Relaxed crystal structures

Pd18BTe24 (Cm), no spin, relaxed in r2SCAN:
{"group": "Cm", "cell": {"a": 13.403, "b": 12.584, "c": 13.946, "beta": 121.38}, "sites": [["Pd", "2a", 0, 0, 0], ["Pd", "4b", -0.0032, 0.3347, 0.0017], ["Pd", "2a", -0.0074, 0, 0.5093], ["Pd", "4b", 0.0003, 0.3258, 0.5057], ["Pd", "2a", 0.282, 0, 0.1668], ["Pd", "4b", 0.2531, 0.3352, 0.1387], ["Pd", "2a", 0.2513, 0, 0.6419], ["Pd", "4b", 0.256, 0.3324, 0.6419], ["Pd", "2a", 0.7301, 0, 0.3674], ["Pd", "4b", 0.7398, 0.334, 0.3613], ["Pd", "2a", 0.7412, 0, 0.8651], ["Pd", "4b", 0.7362, 0.3361, 0.867], ["Te", "2a", 0.0719, 0, 0.2221], ["Te", "4b", 0.1124, 0.3335, 0.2316], ["Te", "2a", 0.107, 0, 0.7369], ["Te", "4b", 0.1171, 0.3313, 0.7351], ["Te", "2a", 0.8651, 0, 0.2774], ["Te", "4b", 0.8896, 0.3235, 0.2761], ["Te", "2a", 0.8838, 0, 0.7722], ["Te", "4b", 0.8764, 0.3363, 0.7722], ["Te", "2a", 0.3646, 0, 0.015], ["Te", "4b", 0.359, 0.3314, 0.0106], ["Te", "2a", 0.3701, 0, 0.5038], ["Te", "4b", 0.3576, 0.3339, 0.5148], ["Te", "2a", 0.632, 0, 0.4953], ["Te", "4b", 0.6335, 0.3379, 0.4935], ["Te", "2a", 0.632, 0, 0.9887], ["Te", "4b", 0.6366, 0.335, 0.9983], ["B", "2a", 0.2614, 0, 0.308]]}

N8Te6 (R-3), no spin, relaxed in r2SCAN:
{"group": "R-3", "cell": {"a": 6.969, "c": 18.175}, "sites": [["Te", "18f", 0.0455, 0.2923, 0.0725], ["N", "18f", 0.339, 0.279, 0.0413], ["N", "6c", 0, 0, 0.1213]]}

TeO2 (P41212), no spin, relaxed in r2SCAN:
{"group": "P4_12_12", "cell": {"a": 4.845, "c": 7.705}, "sites": [["Te", "4a", 0.0299, 0.0299, 0], ["O", "8b", 0.1389, 0.262, 0.184]]}

Pd8C (Fm-3m), no spin, relaxed in r2SCAN:
{"group": "Fm-3m", "cell": {"a": 7.995}, "sites": [["C", "4a", 0, 0, 0], ["Pd", "24e", 0.2531, 0, 0], ["Pd", "8c", 0.25, 0.25, 0.25]]}
